Relaxed structures: AuGa5Te8

In AuGa5Te8, one Te atom in 16 (site 2 of 4) was replaced by Br, Sb or I. All runs used one cell of 28 atoms, in which the atoms and the lattice relaxed.

AuGa5Te8 (C2), relaxed in r2SCAN (our DFT code):
{"group": "C2", "cell": {"a": 8.557, "b": 11.95, "c": 8.554, "beta": 90.25}, "sites": [["Au", "2a", 0, 0.9989, 0], ["Ga", "2a", 0, 0.4858, 0], ["Ga", "2b", 0, 0.0106, 0.5], ["Ga", "2b", 0, 0.4977, 0.5], ["Ga", "4c", 0.2351, 0.2481, 0.2493], ["Te", "4c", 0.0049, 0.6293, 0.2475], ["Te", "4c", 0.0241, 0.1348, 0.7466], ["Te", "4c", 0.2454, 0.8691, 0.4857], ["Te", "4c", 0.2484, 0.3604, 0.9871]]}

AuGa5Te8 (C2), relaxed in PBEsol (our DFT code):
{"group": "C2", "cell": {"a": 8.423, "b": 11.808, "c": 8.45, "beta": 90.36}, "sites": [["Au", "2a", 0, 0.0005, 0], ["Ga", "2a", 0, 0.4872, 0], ["Ga", "2b", 0, 0.0098, 0.5], ["Ga", "2b", 0, 0.4972, 0.5], ["Ga", "4c", 0.2351, 0.2482, 0.2487], ["Te", "4c", 0.0107, 0.6321, 0.2474], ["Te", "4c", 0.0318, 0.1371, 0.7479], ["Te", "4c", 0.2442, 0.8654, 0.4795], ["Te", "4c", 0.2494, 0.8581, 0.0196]]}

AuGa5Te8 (C2), relaxed in N12 (VASP):
{"group": "C2", "cell": {"a": 8.507, "b": 11.884, "c": 8.522, "beta": 90.34}, "sites": [["Au", "2a", 0, 0.9995, 0], ["Ga", "2a", 0, 0.4867, 0], ["Ga", "2b", 0, 0.0103, 0.5], ["Ga", "2b", 0, 0.4975, 0.5], ["Ga", "4c", 0.2352, 0.2481, 0.2497], ["Te", "4c", 0.006, 0.6301, 0.2477], ["Te", "4c", 0.0258, 0.1354, 0.7468], ["Te", "4c", 0.245, 0.868, 0.4842], ["Te", "4c", 0.2486, 0.3597, 0.9863]]}

AuGa5Te8 (C2), relaxed in HSE06 (our DFT code):
{"group": "C2", "cell": {"a": 8.552, "b": 11.949, "c": 8.549, "beta": 90.31}, "sites": [["Au", "2a", 0, 0.9998, 0], ["Ga", "2a", 0, 0.4853, 0], ["Ga", "2b", 0, 0.0112, 0.5], ["Ga", "2b", 0, 0.497, 0.5], ["Ga", "4c", 0.2351, 0.2479, 0.2492], ["Te", "4c", 0.0047, 0.6287, 0.2478], ["Te", "4c", 0.0244, 0.1356, 0.7462], ["Te", "4c", 0.2448, 0.8691, 0.4861], ["Te", "4c", 0.2485, 0.3603, 0.9873]]}

Br substituting for Te (site 2 of 4) in AuGa5Te8 (C2), 1 in 16, relaxed in r2SCAN (our DFT code):
28
Lattice="-8.7684 -0.0095 -0.0186 4.3373 -5.8865 8.6245 4.3507 5.8672 8.6045" pbc="T T T"
Au 0.066 -0.312 0.532
Te 2.081 -1.524 4.154
Ga -4.379 -0.091 4.288
Ga -0.042 0.103 4.328
Te -2.12 -1.575 4.388
Ga 2.067 -2.831 6.431
Te 0.123 1.596 6.437
Te -0.104 -4.345 6.475
Te -4.451 1.523 6.474
Ga -2.142 2.88 6.45
Te -2.24 -1.694 8.464
Te 2.187 4.237 8.457
Ga -4.376 -0.178 8.569
Au -0.054 -0.069 8.61
Ga 0.042 5.753 8.596
Te 2.208 -1.637 8.715
Te -2.098 4.238 8.687
Te 0.023 -4.345 10.741
Ga -2.291 -2.991 10.736
Te 4.411 1.519 10.702
Ga 2.109 2.898 10.716
Te -0.185 1.638 10.755
Te 4.164 -4.203 10.875
Ga -0.078 0.053 12.77
Te 2.046 -1.501 12.856
Ga 4.347 -0.075 12.886
Te -2.153 -1.55 13.005
Br -0.289 1.53 14.849

Br substituting for Te (site 2 of 4) in AuGa5Te8 (C2), 1 in 16, relaxed in PBEsol (our DFT code):
28
Lattice="-8.5583 0.0014 -0.0263 4.2486 -5.8734 8.4481 4.247 5.8699 8.4466" pbc="T T T"
Au 0.037 -0.296 0.491
Te -6.478 -1.562 3.981
Ga -4.261 -0.041 4.195
Ga -0.018 0.106 4.229
Te -2.084 -1.597 4.346
Te -0.168 -4.291 6.338
Ga 2.041 -2.803 6.341
Te -4.396 1.574 6.335
Te 0.219 1.604 6.329
Ga -2.048 2.885 6.303
Te -2.154 -1.691 8.218
Te 2.136 4.191 8.215
Ga -4.261 -0.152 8.405
Ga 0.038 5.751 8.42
Au -0.042 -0.026 8.473
Te -2.063 4.201 8.571
Te 2.132 -1.631 8.653
Te 0.094 -4.296 10.507
Ga -2.248 -2.97 10.496
Te 4.383 1.574 10.499
Te -0.282 1.688 10.549
Ga 2.036 2.898 10.5
Te 3.99 -4.177 10.617
Te 2.078 -1.541 12.496
Ga -0.038 0.077 12.549
Ga 4.28 -0.023 12.641
Te -2.11 -1.571 12.788
Br -0.252 1.541 14.645

Br substituting for Te (site 2 of 4) in AuGa5Te8 (C2), 1 in 16, relaxed in N12 (VASP):
28
Lattice="-8.6792 -0.0059 -0.0247 4.3016 -5.8921 8.5771 4.31 5.8732 8.5598" pbc="T T T"
Au 0.078 -0.341 0.526
Te -6.595 -1.539 4.1
Ga -4.334 -0.05 4.264
Ga -0.033 0.108 4.292
Te -2.116 -1.57 4.366
Te -0.117 -4.332 6.436
Ga 2.062 -2.828 6.41
Te -4.412 1.545 6.441
Te 0.158 1.589 6.399
Ga -2.092 2.883 6.408
Te -2.198 -1.678 8.408
Te 2.169 4.222 8.397
Ga -4.324 -0.165 8.526
Ga 0.051 5.765 8.541
Au -0.026 -0.048 8.569
Te 2.191 -1.64 8.698
Te -2.051 4.214 8.653
Te 4.377 1.54 10.65
Te 0.035 -4.337 10.673
Ga -2.282 -2.988 10.662
Te -0.209 1.648 10.694
Ga 2.071 2.908 10.659
Te 4.106 -4.226 10.787
Ga -0.066 0.038 12.691
Te 2.07 -1.522 12.769
Ga 4.315 -0.05 12.818
Te -2.153 -1.567 12.932
Br -0.298 1.517 14.778

Br substituting for Te (site 2 of 4) in AuGa5Te8 (C2), 1 in 16, relaxed in HSE06 (our DFT code):
28
Lattice="-8.7046 -0.0152 -0.0204 4.3035 -5.8931 8.7228 4.3244 5.8762 8.7003" pbc="T T T"
Au 0.068 -0.322 0.566
Te -6.623 -1.545 4.186
Ga -4.347 -0.043 4.34
Te -2.124 -1.584 4.426
Ga -0.044 0.109 4.382
Ga 2.062 -2.83 6.49
Te 0.131 1.58 6.507
Ga -2.116 2.894 6.528
Te -0.101 -4.348 6.554
Te -4.414 1.52 6.553
Te -2.218 -1.702 8.59
Te 2.168 4.229 8.575
Ga -4.337 -0.169 8.665
Au -0.027 -0.068 8.697
Ga 0.052 5.783 8.693
Te 2.211 -1.663 8.786
Te -2.063 4.236 8.769
Te 4.365 1.516 10.818
Ga 2.075 2.907 10.837
Te 0.013 -4.355 10.865
Ga -2.29 -2.989 10.862
Te -0.199 1.615 10.866
Te 4.12 -4.224 11.014
Ga -0.077 0.041 12.89
Te 2.049 -1.518 13.01
Ga 4.315 -0.026 13.035
Te -2.153 -1.569 13.146
Br -0.277 1.507 14.969

Sb substituting for Te (site 2 of 4) in AuGa5Te8 (C2), 1 in 16, relaxed in r2SCAN (our DFT code):
28
Lattice="-8.4845 0.0318 0.0041 4.2021 -6.0164 8.5211 4.1583 6.0042 8.534" pbc="T T T"
Te 2.026 -1.578 4.143
Ga -4.304 -0.005 4.248
Ga -0.044 0.117 4.268
Te -2.149 -1.574 4.375
Te -0.081 -4.448 6.389
Ga 2.316 -3.054 6.408
Te -4.35 1.569 6.408
Te 0.159 1.631 6.362
Ga -2.053 2.996 6.387
Sb -3.93 -4.362 6.482
Te -2.22 -1.651 8.402
Te 2.032 4.361 8.4
Ga 4.139 -0.162 8.535
Au -0.086 0.043 8.534
Ga -0.09 5.882 8.517
Au -4.268 6.002 8.527
Te 2.023 -1.67 8.632
Te -2.16 4.297 8.663
Te -0.025 -4.433 10.623
Te 4.19 1.556 10.637
Ga 1.879 2.981 10.63
Te 3.951 -4.407 10.673
Ga -2.329 -2.998 10.654
Te -0.324 1.617 10.719
Te 1.999 -1.596 12.641
Ga 4.152 -0.047 12.786
Te -2.152 -1.537 12.896
Ga -0.036 0.181 12.888

Sb substituting for Te (site 2 of 4) in AuGa5Te8 (C2), 1 in 16, relaxed in PBEsol (our DFT code):
28
Lattice="-8.3578 0.033 -0.0009 4.1455 -5.9413 8.3978 4.1001 5.9389 8.4184" pbc="T T T"
Te -6.368 -1.569 4.03
Ga -4.24 -0.007 4.182
Ga -0.046 0.104 4.206
Te -2.118 -1.602 4.36
Te -0.132 -4.345 6.288
Ga 2.292 -3.027 6.321
Te -4.336 1.591 6.313
Te 0.217 1.64 6.279
Ga -2.021 2.967 6.299
Sb -3.788 -4.282 6.414
Te -2.164 -1.652 8.218
Te 2.017 4.289 8.208
Ga 4.082 -0.146 8.411
Au -0.074 0.053 8.414
Ga -0.082 5.836 8.394
Au -4.2 5.929 8.449
Te 1.981 -1.677 8.567
Te -2.13 4.228 8.601
Te 0.037 -4.338 10.464
Te 3.84 -4.312 10.511
Ga -2.28 -2.949 10.497
Te 4.177 1.583 10.476
Ga 1.847 2.956 10.465
Te -0.381 1.628 10.56
Te 1.969 -1.605 12.404
Ga 4.097 -0.035 12.6
Ga -0.018 0.186 12.718
Te 6.255 -1.573 12.766

Sb substituting for Te (site 2 of 4) in AuGa5Te8 (C2), 1 in 16, relaxed in N12 (VASP):
28
Lattice="-8.4436 0.0362 0.0073 4.1818 -5.9714 8.4731 4.1318 5.9695 8.4963" pbc="T T T"
Te 2.013 -1.582 4.108
Ga -4.283 -0.001 4.227
Ga -0.048 0.103 4.249
Te -2.143 -1.586 4.366
Te -0.092 -4.397 6.348
Te 0.165 1.632 6.326
Ga -2.05 2.981 6.348
Ga 2.294 -3.026 6.377
Te -4.343 1.577 6.375
Sb -3.906 -4.329 6.471
Te -2.208 -1.644 8.345
Te 2.013 4.321 8.336
Ga 4.121 -0.147 8.489
Au -0.09 0.058 8.494
Ga -0.089 5.863 8.477
Au -4.26 5.958 8.546
Te 2.007 -1.655 8.6
Te -2.152 4.277 8.622
Te -0.011 -4.385 10.563
Te 3.917 -4.348 10.623
Ga -2.307 -2.967 10.603
Te 4.178 1.566 10.578
Ga 1.87 2.969 10.577
Te -0.344 1.631 10.668
Te 1.98 -1.578 12.562
Ga 4.132 -0.034 12.718
Te -2.139 -1.527 12.848
Ga -0.042 0.192 12.83

Sb substituting for Te (site 2 of 4) in AuGa5Te8 (C2), 1 in 16, relaxed in HSE06 (our DFT code):
28
Lattice="-8.4964 0.033 0.001 4.2121 -5.9922 8.5016 4.1664 6.0053 8.5331" pbc="T T T"
Te 2.027 -1.569 4.139
Ga -4.308 -0.01 4.236
Ga -0.043 0.128 4.276
Te -2.154 -1.576 4.366
Te -0.083 -4.43 6.363
Ga 2.325 -3.041 6.4
Te -4.355 1.568 6.389
Te 0.16 1.651 6.353
Ga -2.058 2.996 6.372
Sb -3.935 -4.359 6.488
Te -2.224 -1.633 8.381
Te 2.038 4.376 8.38
Ga 4.145 -0.163 8.521
Au -0.08 0.055 8.524
Ga -0.088 5.879 8.506
Te 2.029 -1.656 8.621
Au -4.254 5.986 8.591
Te -2.15 4.293 8.651
Te -0.022 -4.415 10.596
Ga -2.325 -2.971 10.633
Te 4.202 1.565 10.617
Ga 1.892 2.994 10.609
Te 3.958 -4.364 10.669
Te -0.317 1.65 10.698
Te 1.994 -1.562 12.619
Ga 4.158 -0.034 12.765
Te -2.148 -1.503 12.872
Ga -0.035 0.227 12.868

I substituting for Te (site 2 of 4) in AuGa5Te8 (C2), 1 in 16, relaxed in r2SCAN (our DFT code):
28
Lattice="-8.7645 0.0013 -0.0044 4.3285 -5.9107 8.6325 4.3266 5.9086 8.632" pbc="T T T"
Au 0.079 -0.329 0.517
Te 2.047 -1.515 4.172
Ga -4.396 -0.077 4.311
Ga -0.059 0.13 4.327
Te -2.122 -1.557 4.391
I -4.492 -4.348 6.365
Te 0.106 1.621 6.439
Te -0.123 -4.37 6.493
Ga 2.017 -2.8 6.465
Te -4.466 1.546 6.5
Ga -2.157 2.906 6.471
Te -2.257 -1.648 8.504
Te 2.156 4.263 8.5
Ga -4.404 -0.145 8.609
Au -0.073 -0.012 8.632
Ga 0.016 5.791 8.636
Te 2.163 -1.601 8.749
Te -2.113 4.254 8.718
Te 4.377 1.54 10.736
Te -0.007 -4.362 10.758
Ga -2.316 -2.99 10.753
Te -0.216 1.664 10.791
Ga 2.077 2.929 10.759
Te 4.147 -4.233 10.861
Ga -0.066 0.013 12.75
Te 2.059 -1.534 12.855
Ga 4.333 -0.059 12.921
Te -2.168 -1.551 13.023

I substituting for Te (site 2 of 4) in AuGa5Te8 (C2), 1 in 16, relaxed in PBEsol (our DFT code):
28
Lattice="-8.5057 0.0021 -0.0243 4.2209 -5.914 8.4491 4.218 5.924 8.4574" pbc="T T T"
Au 0.018 -0.258 0.412
Te -6.439 -1.562 3.977
Ga -4.249 -0.022 4.203
Ga -0.015 0.134 4.22
Te -2.081 -1.584 4.341
I -4.259 -4.368 6.295
Te -0.194 -4.339 6.346
Te -4.382 1.575 6.343
Te 0.24 1.624 6.325
Ga -2.032 2.915 6.327
Ga 2.002 -2.793 6.365
Te -2.14 -1.669 8.237
Te 2.098 4.217 8.232
Ga -4.253 -0.138 8.428
Ga 0.014 5.793 8.436
Au -0.037 0.011 8.47
Te -2.071 4.228 8.61
Te 2.102 -1.628 8.696
Te 0.085 -4.335 10.512
Ga -2.249 -2.982 10.497
Te 4.342 1.595 10.521
Ga 1.997 2.932 10.518
Te 3.951 -4.216 10.596
Te -0.315 1.707 10.551
Te 2.078 -1.587 12.474
Ga -0.015 0.04 12.492
Ga 4.243 -0.014 12.657
Te -2.096 -1.583 12.788

I substituting for Te (site 2 of 4) in AuGa5Te8 (C2), 1 in 16, relaxed in N12 (VASP):
28
Lattice="-8.7012 -0.003 -0.0045 4.2945 -5.8906 8.5857 4.2984 5.888 8.5819" pbc="T T T"
Au 0.073 -0.333 0.512
Te 2.031 -1.518 4.144
Ga -4.365 -0.073 4.288
Ga -0.059 0.134 4.299
Te -2.106 -1.558 4.374
I -4.459 -4.337 6.328
Ga 2.001 -2.795 6.432
Te 0.117 1.621 6.405
Ga -2.144 2.895 6.437
Te -0.14 -4.348 6.463
Te -4.448 1.548 6.468
Te -2.232 -1.649 8.446
Te 2.143 4.232 8.439
Ga -4.367 -0.146 8.563
Au -0.063 -0.01 8.583
Ga 0.02 5.768 8.585
Te 2.151 -1.604 8.713
Te -2.089 4.222 8.687
Te 0.005 -4.342 10.696
Ga -2.3 -2.983 10.689
Te 4.357 1.543 10.676
Te -0.23 1.664 10.725
Ga 2.061 2.917 10.7
Te 4.104 -4.215 10.792
Ga -0.068 0.01 12.674
Te 2.046 -1.545 12.776
Ga 4.301 -0.055 12.851
Te -2.154 -1.563 12.957

I substituting for Te (site 2 of 4) in AuGa5Te8 (C2), 1 in 16, relaxed in HSE06 (our DFT code):
28
Lattice="-8.7085 -0.0031 -0.0019 4.2954 -5.9141 8.711 4.2994 5.914 8.7088" pbc="T T T"
Au 0.073 -0.326 0.53
Te 2.052 -1.524 4.222
Te -2.131 -1.567 4.423
Ga -4.367 -0.033 4.353
Ga -0.062 0.129 4.374
Ga 2.014 -2.798 6.518
Te 0.111 1.605 6.498
Ga -2.135 2.918 6.532
Te -0.115 -4.37 6.555
Te -4.431 1.544 6.562
Te -2.249 -1.663 8.606
Te 2.13 4.254 8.595
Ga -4.375 -0.133 8.688
Au -0.068 -0.014 8.704
Ga 0.019 5.816 8.715
Te 2.161 -1.619 8.806
Te -2.089 4.256 8.779
Te 4.333 1.542 10.825
Te -0.018 -4.367 10.859
Ga -2.317 -2.987 10.859
Te -0.234 1.643 10.886
Ga 2.04 2.935 10.856
Te 4.108 -4.251 10.976
Ga -0.071 0.008 12.859
Te 2.057 -1.547 12.981
Ga 4.305 -0.014 13.035
Te -2.17 -1.569 13.139
I -0.164 1.534 15.115
